Relaxed crystal structures

GaTe (P63/mmc), relaxed in HSE06+D3:
{"group": "P6_3/mmc", "cell": {"a": 4.04, "c": 16.167}, "sites": [["Ga", "4e", 0, 0, 0.1751], ["Te", "4f", "1/3", "2/3", 0.098]]}

Ga2TeSe (R3m), relaxed in HSE06+D3:
{"group": "R3m", "cell": {"a": 3.885, "c": 23.919}, "sites": [["Ga", "3a", 0, 0, 0], ["Ga", "3a", 0, 0, 0.1013], ["Se", "3a", 0, 0, 0.2879], ["Te", "3a", 0, 0, 0.4899]]}

GaSiAsSe (P-6m2), relaxed in HSE06+D3:
{"group": "P-6m2", "cell": {"a": 3.67, "c": 15.486}, "sites": [["Ga", "2g", 0, 0, 0.0784], ["Se", "2h", "1/3", "2/3", 0.155], ["Si", "2h", "1/3", "2/3", 0.4248], ["As", "2g", 0, 0, 0.3562]]}

Ga2TeSe (Pmma), relaxed in HSE06+D3:
{"group": "Pmma", "cell": {"a": 16.171, "b": 3.889, "c": 6.694}, "sites": [["Ga", "4i", 0.1748, 0, 0.3386], ["Ga", "4j", 0.1753, 0.5, 0.8575], ["Te", "4i", 0.0949, 0, 0.6822], ["Se", "4j", 0.1055, 0.5, 0.1817]]}
